Relaxed point defects in CaZn7O8 (P3m1)

Each is one defect in a periodic cell, named by the atoms that it adds and removes. Nearby atoms may have rearranged, and its site needn't be the most stable one. Unless it was free, the lattice is the bulk crystal's, which may come from another functional.

One O vacancy (Ca6O47Zn42, charge +2), relaxed in r2SCAN:
95
Lattice="0 0 10.4991 9.904 5.718 0 0 11.4361 0" pbc="T T T"
O 4.966 2.867 1.943
O 0.001 5.702 1.941
O 4.941 8.583 1.941
O 1.642 2.9 1.958
O 6.571 5.686 1.959
O 1.694 8.567 1.958
O 8.266 8.621 1.957
O 3.334 11.405 1.958
O 8.211 14.28 1.958
O 3.302 5.718 2.193
O 6.603 11.436 2.196
Zn 0.003 3.83 2.618
Zn 3.348 3.81 2.592
Zn 1.626 6.633 2.592
Zn 4.932 6.711 2.592
Zn 3.321 9.519 2.618
Zn 6.558 9.528 2.592
Zn 8.28 12.348 2.593
Zn 4.973 12.43 2.593
Zn 6.588 15.237 2.619
Zn 7.763 6.955 2.735
Zn 0 8.963 2.737
Zn 2.14 12.669 2.737
O 3.274 3.633 4.537
O 5.119 6.731 4.537
O 1.513 6.785 4.536
O 6.634 9.35 4.536
O 4.784 12.453 4.538
O 8.392 12.499 4.538
O 0.002 3.831 4.606
O 8.184 6.711 4.559
O 0.001 9.447 4.562
O 3.323 9.517 4.607
O 1.72 12.426 4.562
O 6.587 15.236 4.607
Zn 1.627 2.864 5.234
Zn 0.003 5.748 5.215
Ca 3.299 5.715 5.23
Zn 6.609 5.691 5.234
Zn 1.673 8.594 5.235
Zn 4.982 8.557 5.215
Zn 8.281 8.584 5.235
Zn 3.297 11.408 5.234
Ca 6.6 11.433 5.228
Zn 4.928 14.279 5.214
Zn 8.235 14.309 5.234
Ca 9.903 17.151 5.46
O 1.631 2.854 7.208
O 4.966 2.867 7.191
O 6.614 5.7 7.207
O 1.658 8.595 7.208
O 4.937 8.582 7.192
O 8.273 8.572 7.207
O 3.289 11.418 7.208
O 9.902 11.417 7.192
O 8.245 14.311 7.207
O 3.298 5.716 7.485
O 6.6 11.434 7.484
O -0.001 11.434 7.718
Zn 0 3.822 7.843
Zn 3.309 3.759 7.843
Zn 1.6 6.69 7.843
Zn 4.991 6.699 7.843
Zn 3.312 9.523 7.844
Zn 6.594 9.476 7.842
Zn 4.91 12.421 7.843
Zn 8.299 12.406 7.842
Zn 6.593 15.24 7.843
Zn 8.152 6.726 7.914
Zn 1.75 12.445 7.913
Zn 9.902 15.132 7.913
O 3.31 3.648 9.793
O 0.005 3.81 9.849
O 1.508 6.754 9.792
O 5.091 6.752 9.792
O 6.604 9.365 9.791
O 4.813 12.476 9.792
O 8.396 12.463 9.792
O 6.61 15.248 9.849
O 1.821 1.051 9.873
O 8.082 6.771 9.874
O 0.001 9.33 9.873
O 3.305 9.531 9.85
Ca 9.902 5.719 10.244
Zn 0.003 5.721 10.438
Ca 3.299 5.717 10.417
Zn 4.96 8.573 10.437
Ca 6.6 11.433 10.419
Zn 4.956 14.295 10.44
Zn 1.659 2.891 10.453
Zn 6.574 5.704 10.455
Zn 1.679 8.562 10.454
Zn 8.255 8.609 10.453
Zn 3.332 11.425 10.453
Zn 8.23 14.271 10.454

One Ca vacancy (Ca5O48Zn42, charge -2), relaxed in r2SCAN:
95
Lattice="0 0 10.4991 9.904 5.718 0 0 11.4361 0" pbc="T T T"
O 1.634 2.885 1.949
O 6.586 5.69 1.949
O 1.683 8.576 1.949
O 8.27 8.605 1.948
O 3.318 11.406 1.95
O 8.222 14.294 1.95
O 4.956 2.862 1.983
O 4.949 8.578 1.982
O 9.903 11.431 1.984
O 3.3 5.718 2.217
O 6.602 11.435 2.216
O -0.001 0 2.467
Zn 8.229 6.686 2.497
Zn 0 9.502 2.496
Zn 1.676 12.402 2.496
Zn 0 3.808 2.592
Zn 3.284 3.765 2.613
Zn 6.606 3.813 2.592
Zn 1.616 6.708 2.615
Zn 5 6.68 2.615
Zn 3.299 9.529 2.592
Zn 6.619 9.482 2.613
Zn 4.903 12.399 2.612
Zn 8.285 12.425 2.616
O 8.05 6.792 4.501
O 0.004 9.293 4.5
O 1.854 12.504 4.5
O 3.313 3.678 4.576
O 0.005 3.808 4.608
O 1.533 6.731 4.578
O 5.062 6.742 4.578
O 6.598 9.398 4.576
O 3.303 9.532 4.608
O 8.371 12.445 4.579
O 4.843 12.464 4.575
O 6.612 15.251 4.608
Ca 9.902 5.716 4.932
Zn 1.663 2.838 5.228
Zn 0.002 5.715 5.223
Zn 6.617 5.735 5.228
Zn 1.636 8.581 5.229
Zn 4.955 8.576 5.222
Zn 8.25 8.561 5.228
Zn 3.292 11.452 5.227
Zn 4.959 14.298 5.221
Zn 8.278 14.296 5.227
Ca 3.299 5.715 5.317
Ca 6.6 11.435 5.317
O 1.626 2.856 7.211
O 6.615 5.694 7.211
O 9.902 5.718 7.192
O 1.664 8.6 7.211
O 4.955 8.572 7.219
O 8.28 8.578 7.211
O 3.287 11.413 7.211
O 9.903 11.439 7.219
O 4.95 14.292 7.218
O 8.24 14.317 7.21
O 3.3 5.716 7.574
O 6.602 11.435 7.575
Zn 3.272 3.721 7.902
Zn 0.002 3.816 7.852
Zn 6.598 3.808 7.852
Zn 8.318 6.633 7.912
Zn 1.587 6.742 7.902
Zn 5.043 6.686 7.903
Zn 6.632 9.439 7.902
Zn 3.306 9.526 7.851
Zn 1.582 12.347 7.913
Zn 4.858 12.407 7.903
Zn 8.314 12.459 7.902
Zn 9.901 15.326 7.911
O 3.256 3.627 9.848
O 5.137 6.719 9.849
O 8.221 6.691 9.811
O 1.517 6.805 9.848
O 6.654 9.344 9.848
O 0.004 9.488 9.809
O 3.354 9.5 9.849
O 1.692 12.408 9.809
O 4.771 12.44 9.849
O 8.39 12.522 9.848
O 0.005 3.871 9.851
O 6.555 15.218 9.85
Zn 1.571 2.752 10.444
Ca 3.301 5.717 10.444
Zn 6.739 5.697 10.446
Zn 8.342 8.472 10.444
Zn 1.606 8.701 10.444
Zn 3.175 11.414 10.445
Ca 6.604 11.433 10.443
Zn 8.305 14.42 10.445
Zn 0.002 5.764 10.483
Zn 4.993 8.553 10.481
Zn 4.915 14.272 10.484

One Ca vacancy (Ca5O48Zn42, charge -1, atomic moments summing to 0.9 μB), relaxed in r2SCAN:
95
Lattice="0 0 10.4991 9.904 5.718 0 0 11.4361 0" pbc="T T T"
O 1.634 2.881 1.952
O 4.959 2.863 1.975
O 0.001 5.711 1.975
O 6.593 5.692 1.951
O 1.679 8.583 1.951
O 4.949 8.579 1.974
O 8.273 8.597 1.951
O 3.312 11.408 1.952
O 8.227 14.298 1.951
O 3.301 5.721 2.189
O 6.604 11.434 2.188
O 0 0.001 2.468
Zn 1.678 0.968 2.523
Zn 8.227 6.685 2.529
Zn 0 9.502 2.526
Zn 0.003 3.812 2.598
Zn 3.289 3.771 2.606
Zn 1.62 6.705 2.611
Zn 4.996 6.68 2.612
Zn 3.304 9.529 2.598
Zn 6.617 9.487 2.611
Zn 4.909 12.399 2.606
Zn 8.284 12.42 2.611
Zn 6.604 15.247 2.597
O 8.052 6.791 4.524
O 0.007 9.295 4.522
O 1.855 12.504 4.52
O 3.314 3.683 4.569
O 0.007 3.812 4.612
O 1.538 6.732 4.573
O 5.061 6.738 4.574
O 6.602 9.402 4.573
O 3.309 9.531 4.612
O 8.368 12.445 4.573
O 4.847 12.461 4.569
O 6.611 15.249 4.611
Ca 0 -0.001 4.944
Zn 1.667 2.848 5.224
Zn 0.003 5.724 5.214
Zn 6.609 5.729 5.225
Zn 1.647 8.576 5.225
Zn 4.964 8.572 5.214
Zn 8.253 8.572 5.225
Zn 3.302 11.45 5.223
Zn 4.955 14.295 5.212
Zn 8.271 14.29 5.224
Ca 3.299 5.716 5.319
Ca 6.601 11.435 5.319
O 1.626 2.852 7.216
O 4.95 2.858 7.214
O 6.62 5.698 7.219
O 1.663 8.603 7.218
O 4.957 8.573 7.218
O 8.282 8.573 7.219
O 3.283 11.416 7.216
O 9.903 11.441 7.217
O 8.245 14.318 7.217
O 9.901 17.152 7.229
O 3.299 5.719 7.591
O 6.6 11.433 7.592
Zn 0.006 3.822 7.843
Zn 3.314 9.527 7.843
Zn 6.595 15.241 7.844
Zn 3.275 3.72 7.897
Zn 8.304 6.644 7.878
Zn 1.585 6.74 7.895
Zn 5.042 6.689 7.895
Zn 6.63 9.439 7.895
Zn 0.002 9.583 7.881
Zn 1.601 12.359 7.893
Zn 4.857 12.412 7.898
Zn 8.315 12.456 7.895
O 1.676 0.97 9.809
O 3.245 3.615 9.847
O 0.001 3.862 9.849
O 5.16 6.721 9.845
O 8.212 6.694 9.798
O 1.5 6.826 9.844
O 6.667 9.316 9.845
O 3.345 9.505 9.849
O 4.745 12.44 9.847
O 8.396 12.533 9.845
O 6.561 15.222 9.849
O 9.901 15.182 9.796
Ca 3.298 5.722 10.419
Ca 6.599 11.429 10.417
Zn 1.572 2.766 10.462
Zn 4.914 2.837 10.483
Zn 6.721 5.688 10.464
Zn 0 5.759 10.484
Zn 8.342 8.485 10.466
Zn 4.988 8.555 10.483
Zn 1.615 8.695 10.465
Zn 3.175 11.412 10.464
Zn 8.287 14.403 10.463

One Zn vacancy (Ca6O48Zn41, charge -2), loosely relaxed in r2SCAN:
95
Lattice="0 0 10.4991 9.904 5.718 0 0 11.4361 0" pbc="T T T"
Ca 3.3 5.718 0.047
Ca 9.901 17.15 0.047
Ca 6.408 11.545 0.249
O 5.003 3.068 1.774
O 3.146 11.284 1.775
O 0.072 5.671 1.944
O 8.327 8.534 1.943
O 1.651 2.855 1.963
O 6.639 5.722 1.977
O 1.667 8.539 1.977
O 4.966 8.546 1.952
O 8.285 14.298 1.952
O 3.311 5.716 2.301
O 0.003 11.424 2.301
O 6.834 11.304 2.408
Zn 3.38 3.68 2.572
Zn 0.025 3.794 2.599
Zn 1.623 6.68 2.648
Zn 5.019 6.671 2.637
Zn 8.228 6.686 2.648
Zn 6.654 9.386 2.612
Zn 0.034 9.468 2.637
Zn 3.332 9.549 2.556
Zn 1.801 12.382 2.571
Zn 8.405 12.418 2.614
Zn 6.599 15.211 2.556
O 3.318 3.641 4.525
O 1.803 12.457 4.525
O 0.007 3.808 4.613
O 1.512 6.723 4.602
O 5.093 6.725 4.593
O 8.139 6.764 4.603
O 6.6 9.284 4.577
O 0.024 9.376 4.594
O 3.305 9.493 4.582
O 8.46 12.513 4.579
O 6.635 15.264 4.582
Ca 6.553 11.46 4.8
Zn 1.682 2.839 5.176
Zn 4.981 2.918 5.223
Ca 3.303 5.685 5.222
Zn 6.628 5.72 5.229
Zn 1.663 8.553 5.23
Zn 4.948 8.559 5.244
Ca 0.026 11.444 5.221
Zn 3.264 11.38 5.222
Zn 8.265 14.306 5.245
Zn 8.258 8.597 5.271
Zn 9.888 11.423 5.272
O 4.786 12.484 5.32
O 1.618 2.876 7.171
O 4.968 3.033 7.24
O 6.606 5.741 7.216
O 1.632 8.559 7.217
O 4.937 8.576 7.232
O 3.156 11.334 7.239
O 6.649 11.409 7.228
O 8.245 14.307 7.232
O 8.255 8.59 7.252
O 9.889 11.423 7.253
O 3.279 5.75 7.488
O 9.864 5.718 7.486
Zn 4.912 12.41 7.516
Zn 9.896 9.531 7.848
Zn 6.586 9.573 7.85
Zn 1.666 0.991 7.858
Zn 3.276 3.777 7.857
Zn 6.623 3.847 7.855
Zn 1.581 6.692 7.895
Zn 4.987 6.694 7.882
Zn 8.198 6.714 7.896
Zn 3.28 9.494 7.856
Zn 8.207 12.382 7.852
Zn 9.901 15.204 7.881
O 4.802 12.475 9.569
O 1.727 1.062 9.797
O 3.243 3.688 9.796
O 1.494 6.736 9.846
O 5.094 6.749 9.837
O 8.117 6.772 9.846
O 0.003 9.364 9.836
O 3.305 9.488 9.84
O 6.59 9.511 9.835
O 9.884 9.54 9.846
O 8.261 12.408 9.837
O 6.64 15.266 9.84
Zn 3.316 11.479 10.358
Zn 4.921 14.261 10.356
Zn 1.625 2.872 10.478
Zn 6.61 5.706 10.491
Zn 1.666 8.575 10.491
Zn 4.978 8.6 10.454
Zn 8.215 8.624 10.455
Zn 9.842 11.443 10.456
Zn 8.246 14.261 10.454

One Zn vacancy (Ca6O48Zn41, charge -1, atomic moments summing to 0.9 μB), relaxed in r2SCAN:
95
Lattice="0 0 10.4991 9.904 5.718 0 0 11.4361 0" pbc="T T T"
Ca 3.295 5.724 0.031
Ca 9.895 5.715 0.035
Ca 6.423 11.538 0.247
O 5 3.073 1.778
O 3.153 11.293 1.78
O 0.07 5.67 1.941
O 8.321 8.534 1.938
O 1.653 2.85 1.964
O 6.635 5.714 1.979
O 1.673 8.539 1.98
O 4.965 8.547 1.954
O 8.285 14.293 1.954
O 3.313 5.706 2.295
O 0.005 11.425 2.297
O 6.826 11.308 2.408
Zn 3.365 3.69 2.571
Zn 0.021 3.793 2.592
Zn 1.621 6.678 2.646
Zn 5.016 6.671 2.636
Zn 8.226 6.686 2.645
Zn 6.652 9.388 2.612
Zn 0.036 9.467 2.636
Zn 3.332 9.547 2.557
Zn 1.786 12.378 2.57
Zn 8.406 12.413 2.615
Zn 6.611 15.213 2.559
O 3.329 3.627 4.523
O 1.822 12.454 4.522
O 0.016 3.801 4.606
O 1.519 6.722 4.598
O 5.091 6.72 4.59
O 8.139 6.758 4.597
O 6.602 9.283 4.575
O 0.028 9.379 4.59
O 3.308 9.497 4.583
O 8.463 12.51 4.579
O 6.634 15.257 4.582
Ca 6.565 11.454 4.797
Zn 1.684 2.838 5.178
Zn 4.987 2.934 5.24
Ca 3.303 5.682 5.232
Zn 6.628 5.72 5.23
Zn 1.662 8.549 5.23
Zn 4.951 8.552 5.242
Ca 0.028 11.446 5.226
Zn 3.254 11.367 5.237
Zn 8.274 14.307 5.242
Zn 8.264 8.59 5.257
Zn 9.896 11.418 5.26
O 4.775 12.491 5.354
O 1.622 2.874 7.172
O 6.604 5.739 7.217
O 1.634 8.566 7.218
O 4.934 8.582 7.23
O 8.25 8.601 7.24
O 6.631 11.42 7.233
O 9.88 11.424 7.243
O 8.241 14.308 7.23
O 4.968 3.021 7.255
O 3.169 11.341 7.255
O 3.275 5.748 7.498
O 9.864 5.724 7.493
Zn 4.91 12.41 7.521
Zn 9.896 9.532 7.843
Zn 6.584 9.567 7.842
Zn 8.212 12.388 7.845
Zn 1.662 0.992 7.865
Zn 3.273 3.779 7.865
Zn 6.626 3.851 7.864
Zn 1.573 6.695 7.893
Zn 4.986 6.696 7.881
Zn 8.194 6.723 7.893
Zn 3.279 9.49 7.866
Zn 9.898 15.206 7.88
O 4.803 12.479 9.561
O 1.74 1.06 9.804
O 3.251 3.677 9.805
O 1.487 6.741 9.843
O 5.094 6.754 9.836
O 8.112 6.776 9.843
O 0 9.364 9.835
O 6.589 9.513 9.825
O 9.888 9.539 9.842
O 8.261 12.408 9.828
O 3.306 9.496 9.85
O 6.633 15.263 9.85
Zn 8.215 8.626 10.448
Zn 3.317 11.476 10.359
Zn 4.924 14.264 10.356
Zn 1.621 2.872 10.479
Zn 6.608 5.712 10.488
Zn 1.659 8.575 10.491
Zn 4.981 8.601 10.453
Zn 9.841 11.443 10.45
Zn 8.248 14.258 10.452

One interstitial O atom (Ca6O49Zn42, charge -2), loosely relaxed in r2SCAN:
97
Lattice="0 0 10.4991 9.904 5.718 0 0 11.4361 0" pbc="T T T"
Ca 3.345 5.602 -0.001
Ca 9.856 17.036 0.003
Ca 6.601 11.433 0.13
Zn 5.057 14.182 0.056
Zn 8.15 14.181 0.052
O 6.605 13.394 1.154
O 4.938 8.528 1.938
O 8.269 8.529 1.936
O 3.384 11.477 1.949
O 9.82 11.476 1.948
O 1.543 2.939 1.964
O 6.603 5.684 1.957
O 1.76 8.658 1.965
O 4.657 3.106 2.081
O 8.549 14.542 2.079
O 0.101 0.11 2.243
O 3.2 5.83 2.24
Zn 6.605 15.111 2.436
O 6.599 11.224 2.492
Zn 5.025 12.594 2.504
Zn 8.176 12.593 2.502
Zn 1.793 1.068 2.59
Zn 4.971 6.637 2.594
Zn 8.236 6.638 2.594
Zn 1.507 6.786 2.589
Zn 3.393 9.589 2.585
Zn 9.815 9.589 2.585
Zn 3.087 3.918 2.726
Zn 6.603 9.305 2.657
Zn 0.215 9.634 2.727
O 4.792 12.527 4.498
O 8.41 12.525 4.496
O 6.604 15.244 4.529
O 1.801 1.08 4.555
O 5.062 6.719 4.552
O 8.142 6.721 4.551
O 1.5 6.799 4.553
O 6.604 9.247 4.628
O 3.331 9.546 4.604
O 9.877 9.545 4.604
O 3.222 3.757 4.679
O 0.082 9.473 4.681
Ca 6.6 11.402 4.944
Zn 4.929 2.909 5.122
Zn 8.278 14.343 5.124
Zn 6.603 5.69 5.152
Zn 4.935 8.539 5.245
Zn 8.271 8.539 5.246
Zn 3.324 11.476 5.173
Zn 9.88 11.476 5.169
Ca 0.038 0.078 5.324
Zn 1.616 2.877 5.268
Ca 3.26 5.798 5.325
Zn 1.69 8.595 5.268
O 4.969 14.278 7.131
O 8.235 14.276 7.132
O 0.035 5.68 7.164
O 6.601 5.712 7.157
O 4.916 8.554 7.231
O 8.287 8.554 7.231
O 3.262 11.397 7.167
O 6.599 11.392 7.249
O 1.622 2.826 7.253
O 1.679 8.545 7.252
O 3.307 5.674 7.575
O 9.894 17.11 7.574
Zn 6.601 9.501 7.821
Zn 4.945 12.372 7.765
Zn 8.255 12.37 7.764
Zn 6.602 15.223 7.787
Zn 3.339 3.682 7.884
Zn 0 3.816 7.866
Zn 1.595 6.666 7.919
Zn 5.016 6.672 7.897
Zn 8.186 6.671 7.898
Zn 3.3 9.533 7.869
Zn 1.701 12.384 7.921
Zn 9.865 15.118 7.884
O 6.605 3.898 9.733
O 4.81 12.356 9.685
O 8.394 12.353 9.684
O 3.36 3.53 9.821
O 5.079 6.748 9.839
O 8.127 6.751 9.839
O 6.605 9.381 9.773
O 9.849 14.966 9.82
O 0.03 3.786 9.858
O 1.56 6.689 9.869
O 3.277 9.501 9.862
O 1.74 12.405 9.871
Zn 4.962 8.587 10.447
Zn 8.252 8.589 10.445
Zn 1.676 2.819 10.485
Zn 6.604 5.703 10.468
Zn 1.627 8.538 10.486
Zn 3.322 11.421 10.458
Zn 9.883 11.422 10.458

One interstitial O atom (Ca6O49Zn42, charge -1, atomic moments summing to 0.9 μB), loosely relaxed in r2SCAN:
97
Lattice="0 0 10.4991 9.904 5.718 0 0 11.4361 0" pbc="T T T"
Zn 5.033 14.229 0.037
Zn 8.175 14.227 0.033
Ca 6.606 11.462 0.131
O 6.607 13.532 1.12
O 4.951 8.535 1.94
O 8.251 8.537 1.939
O 1.546 2.899 1.963
O 6.604 5.657 1.963
O 1.751 8.617 1.965
O 3.349 11.438 1.96
O 9.853 11.439 1.958
O 4.677 2.981 2.067
O 8.527 14.416 2.068
O 0.062 0.053 2.179
O 3.241 5.772 2.175
O 6.6 11.295 2.472
Zn 6.6 15.139 2.5
Zn 1.74 1.021 2.587
Zn 4.975 6.64 2.584
Zn 8.233 6.641 2.584
Zn 1.562 6.736 2.584
Zn 3.383 9.55 2.593
Zn 9.82 9.552 2.591
Zn 4.958 12.503 2.583
Zn 8.245 12.502 2.583
Zn 3.105 3.878 2.675
Zn 6.6 9.353 2.654
Zn 0.195 9.597 2.68
O 5.053 6.711 4.542
O 8.149 6.712 4.542
O 1.526 6.762 4.548
O 4.788 12.504 4.55
O 8.414 12.503 4.55
O 6.602 15.228 4.538
O 1.773 1.041 4.551
O 3.236 3.724 4.622
O 6.602 9.263 4.612
O 0.064 9.441 4.625
O 3.326 9.538 4.606
O 9.878 9.538 4.603
Ca 6.6 11.4 5.028
Zn 6.602 5.695 5.141
Zn 1.617 2.857 5.229
Zn 4.926 2.895 5.156
Zn 4.938 8.534 5.234
Zn 8.267 8.535 5.234
Zn 1.684 8.576 5.232
Zn 3.305 11.457 5.199
Zn 9.901 11.457 5.195
Zn 8.278 14.33 5.157
Ca 0.018 0.037 5.345
Ca 3.277 5.755 5.345
O 6.602 5.723 7.14
O 1.632 2.836 7.223
O 4.965 2.866 7.15
O 0.018 5.686 7.185
O 1.668 8.555 7.225
O 4.923 8.563 7.221
O 8.28 8.564 7.22
O 3.285 11.405 7.19
O 8.239 14.301 7.151
O 6.601 11.422 7.315
O 3.305 5.69 7.601
O 9.898 17.127 7.599
Zn 6.601 3.82 7.787
Zn 6.601 9.508 7.826
Zn 4.939 12.402 7.798
Zn 8.265 12.399 7.793
Zn 3.324 3.695 7.887
Zn 0.004 3.809 7.85
Zn 1.579 6.679 7.905
Zn 5.03 6.686 7.89
Zn 8.174 6.687 7.889
Zn 3.296 9.527 7.853
Zn 1.719 12.397 7.904
Zn 9.88 15.132 7.888
O 6.602 3.919 9.735
O 4.821 12.403 9.735
O 8.392 12.4 9.729
O 3.368 3.562 9.83
O 5.1 6.782 9.829
O 8.108 6.784 9.828
O 6.605 9.422 9.782
O 9.841 15 9.831
O 0.031 3.796 9.85
O 1.521 6.723 9.852
O 3.274 9.515 9.854
O 1.785 12.44 9.851
Ca 3.334 5.661 10.415
Zn 4.965 8.61 10.449
Zn 8.245 8.61 10.448
Ca 9.872 17.098 10.417
Zn 1.681 2.84 10.483
Zn 6.605 5.732 10.473
Zn 1.623 8.558 10.485
Zn 3.326 11.424 10.468
Zn 9.886 11.421 10.465

One interstitial Ca atom (Ca7O48Zn42, charge +2), loosely relaxed in r2SCAN:
97
Lattice="0 0 10.4991 9.904 5.718 0 0 11.4361 0" pbc="T T T"
Zn 6.657 5.778 0.005
Zn 1.629 8.493 0
Zn 4.979 8.493 -0.001
Zn 8.173 8.593 0.002
Zn 9.851 11.498 0
Zn 8.333 14.308 0.006
Ca 3.315 1.914 0.93
O 1.636 2.874 1.977
O 4.971 2.87 1.998
O 0.006 5.695 1.964
O 6.597 5.692 1.969
O 1.667 8.595 1.963
O 4.936 8.591 1.964
O 8.278 8.582 1.965
O 3.306 11.41 1.967
O 8.228 14.301 1.97
O 3.301 5.743 2.184
O 6.624 11.422 2.183
O 9.885 17.142 2.172
Zn 6.607 3.814 2.623
Zn 1.61 6.706 2.594
Zn 4.992 6.703 2.596
Zn 8.208 6.686 2.594
Zn 3.303 9.518 2.613
Zn 6.612 9.476 2.596
Zn 9.898 9.534 2.612
Zn 8.302 12.405 2.597
Zn 9.894 15.199 2.594
Zn 3.304 3.92 2.802
Zn 1.561 12.335 2.786
Zn 5.048 12.339 2.798
O 1.538 6.74 4.537
O 5.07 6.735 4.539
O 8.149 6.738 4.537
O 0.006 9.404 4.538
O 6.607 9.397 4.539
O 8.368 12.455 4.54
O 0.008 3.812 4.617
O 3.308 9.533 4.616
O 6.603 15.246 4.629
O 3.302 3.681 4.701
O 1.764 12.453 4.685
O 4.841 12.453 4.697
Zn 0.006 5.742 5.164
Zn 6.607 5.743 5.163
Zn 1.636 8.572 5.163
Zn 4.978 8.567 5.165
Zn 8.243 8.565 5.162
Zn 8.279 14.283 5.163
Zn 1.622 2.871 5.278
Ca 3.301 5.78 5.349
Zn 3.301 11.404 5.274
Zn 4.981 14.309 5.281
Ca 9.856 5.689 5.361
Ca 6.656 11.404 5.353
O 6.628 5.736 7.157
O 1.648 8.548 7.156
O 4.956 8.544 7.159
O 8.227 8.587 7.156
O 9.879 11.453 7.158
O 8.283 14.304 7.157
O 1.601 2.875 7.296
O 3.296 11.381 7.289
O 4.995 14.316 7.302
O 3.3 5.719 7.602
O 6.605 11.432 7.606
O 9.901 17.15 7.616
Zn 3.303 9.417 7.745
Zn 9.806 9.585 7.744
Zn 6.703 15.303 7.735
Zn 3.292 3.769 7.835
Zn 4.911 12.398 7.842
Zn 1.562 6.693 7.871
Zn 5.04 6.689 7.874
Zn 8.188 6.738 7.877
Zn 0.026 9.437 7.877
Zn 6.579 9.439 7.874
Zn 1.69 12.403 7.858
Zn 8.316 12.454 7.877
O 3.297 3.578 9.842
O 1.486 6.699 9.812
O 5.118 6.696 9.816
O 8.139 6.8 9.817
O 3.304 9.321 9.768
O 0.057 9.36 9.818
O 6.547 9.366 9.815
O 9.724 9.633 9.768
O 4.754 12.5 9.846
O 8.363 12.516 9.818
O 6.786 15.351 9.765
O 1.852 12.501 9.861
Zn 5.205 14.44 10.09
Zn 1.386 2.999 10.154
Zn 3.299 11.133 10.169
Ca 3.298 5.708 10.42
Ca 0.003 11.436 10.409
Ca 6.598 11.433 10.42

One interstitial Zn atom (Ca6O48Zn43, charge +2), relaxed in r2SCAN:
97
Lattice="0 0 10.4991 9.904 5.718 0 0 11.4361 0" pbc="T T T"
Zn 6.65 5.773 0.008
Zn 1.629 8.511 0.007
Zn 4.981 8.508 0.009
Zn 8.19 8.59 0.006
Zn 9.861 11.49 0.008
Zn 8.327 14.306 0.008
Zn 3.31 13.335 0.859
O 1.723 2.814 1.896
O 3.3 11.514 1.896
O 4.883 14.253 1.898
O 0.024 5.68 1.98
O 6.575 5.679 1.98
O 1.669 8.618 1.979
O 4.934 8.616 1.981
O 8.298 8.573 1.979
O 8.209 14.289 1.98
O 3.3 5.748 2.178
O 9.873 5.701 2.178
O 6.628 11.42 2.183
Zn 0.018 3.8 2.619
Zn 1.621 6.715 2.615
Zn 4.98 6.714 2.617
Zn 8.197 6.674 2.616
Zn 3.302 9.547 2.62
Zn 6.628 9.481 2.62
Zn 8.306 12.391 2.621
Zn 6.586 15.236 2.619
Zn 9.879 15.2 2.617
Zn 1.576 0.909 2.73
Zn 3.301 3.893 2.73
Zn 5.02 12.345 2.733
O 3.306 3.678 4.64
O 0.032 3.797 4.607
O 1.547 6.741 4.558
O 5.056 6.737 4.561
O 8.141 6.729 4.559
O 6.615 9.402 4.562
O 3.306 9.559 4.609
O 8.367 12.443 4.563
O 1.766 12.452 4.64
O 4.834 12.457 4.643
O 9.9 15.122 4.56
O 6.582 15.233 4.608
Zn 0.012 5.73 5.175
Zn 6.595 5.731 5.174
Zn 1.64 8.579 5.173
Zn 4.972 8.576 5.175
Zn 8.254 8.564 5.175
Zn 8.264 14.279 5.175
Zn 1.654 2.857 5.277
Zn 3.301 11.432 5.281
Zn 4.96 14.298 5.279
Ca 3.299 5.746 5.374
Ca 9.876 5.701 5.373
Ca 6.626 11.42 5.371
O 6.627 5.725 7.169
O 1.655 8.55 7.169
O 4.949 8.547 7.17
O 8.234 8.594 7.17
O 9.878 11.444 7.171
O 8.274 14.309 7.17
O 1.624 2.871 7.287
O 3.3 11.399 7.29
O 4.982 14.31 7.288
O 0.022 0.013 7.641
O 3.299 5.686 7.643
O 6.576 11.448 7.64
Zn 3.303 9.444 7.766
Zn 9.838 9.568 7.767
Zn 6.674 15.287 7.767
Zn 3.302 3.728 7.917
Zn 1.563 6.69 7.884
Zn 5.036 6.687 7.884
Zn 8.191 6.736 7.884
Zn 0.026 9.444 7.884
Zn 6.577 9.445 7.885
Zn 1.718 12.425 7.916
Zn 4.881 12.427 7.917
Zn 8.31 12.452 7.885
O 1.484 6.715 9.826
O 5.119 6.711 9.827
O 8.134 6.795 9.826
O 3.306 9.346 9.786
O 0.049 9.364 9.827
O 6.56 9.363 9.828
O 9.755 9.619 9.786
O 8.373 12.509 9.828
O 6.763 15.338 9.787
O 3.305 3.545 9.936
O 1.88 12.517 9.935
O 4.724 12.521 9.935
Zn 1.401 3.003 10.315
Zn 5.211 3.008 10.312
Zn 3.3 11.137 10.31
Ca 0.006 0.003 10.414
Ca 3.3 5.705 10.413
Ca 6.591 11.441 10.419
